Relaxed point defects in SrCaO4 (C2/m)

Each is one defect in a periodic cell, named by the atoms that it adds and removes. Nearby atoms may have rearranged, and its site needn't be the most stable one. Unless it was free, the lattice is the bulk crystal's, which may come from another functional.

One Sr vacancy (Ca12O48Sr11, net moment 2 μB), relaxed in r2SCAN:
71
Lattice="0 10.1855 0 7.0647 -5.0927 -5.9317 -8.061 15.2782 -6.2025" pbc="T T T"
O -2.607 11.933 -10.751
O -1.353 18.583 -10.164
O -1.321 12.122 -10.028
O -1.388 15.487 -10.014
Ca -2.462 10.287 -9.204
Ca 0.961 11.792 -9.151
Ca -2.79 13.654 -9.139
Ca 1.005 15.229 -9.143
Ca 1.259 8.443 -8.997
Ca -2.869 16.948 -9.011
O -3.906 18.937 -8.229
O 3.595 1.601 -7.972
O 3.571 5.08 -8.026
O -0.194 6.754 -8.04
O 3.665 8.388 -8.036
O -0.291 10.047 -8.016
O -4.184 12.016 -7.969
O -0.215 13.485 -8.03
O -4.116 15.298 -8.001
O -2.826 11.811 -7.394
O -6.605 23.825 -7.394
O 4.867 4.997 -7.268
O 0.987 10.295 -7.283
O -2.811 15.249 -7.278
O -6.648 20.202 -7.304
O 4.852 1.718 -7.173
O 1.038 6.893 -7.202
O 0.994 13.709 -7.189
O -2.904 18.484 -7.215
O 4.841 8.515 -7.129
Sr -4.314 20.355 -6.164
Sr 3.243 3.38 -6.133
Sr -0.498 5.158 -6.067
Sr 3.396 6.698 -6.11
Sr -0.497 8.502 -6.067
Sr -0.497 11.939 -6.066
Sr 3.319 -0.016 -5.972
Sr -4.236 13.565 -6.002
Sr -4.39 16.883 -6.024
O -5.848 11.906 -4.961
O -5.835 18.701 -5.007
O 1.817 5.064 -4.856
O -2.033 6.891 -4.932
O 1.909 8.299 -4.919
O -1.989 13.708 -4.944
O -5.863 15.183 -4.869
O 5.653 -0.169 -4.83
O -1.984 10.294 -4.85
O 1.833 1.626 -4.742
O 5.614 3.459 -4.745
O 3.19 1.831 -4.166
O -4.59 11.783 -4.164
O 3.122 5.113 -4.133
O -0.801 6.756 -4.094
O -0.702 10.051 -4.121
O -0.779 13.487 -4.105
O -4.568 15.263 -4.11
O -4.66 18.57 -4.098
O 2.913 8.752 -3.908
Ca 1.874 6.764 -3.123
Ca -2.255 8.446 -3.14
Ca 1.795 3.469 -2.996
Ca -1.999 5.046 -2.991
Ca -1.956 11.795 -2.983
Ca 1.469 10.287 -2.932
O 0.327 1.936 -2.107
O 0.394 5.303 -2.12
O 0.356 8.401 -1.969
O 1.613 1.748 -1.384
Sr 0.001 3.092 0
Sr 0.001 6.735 0
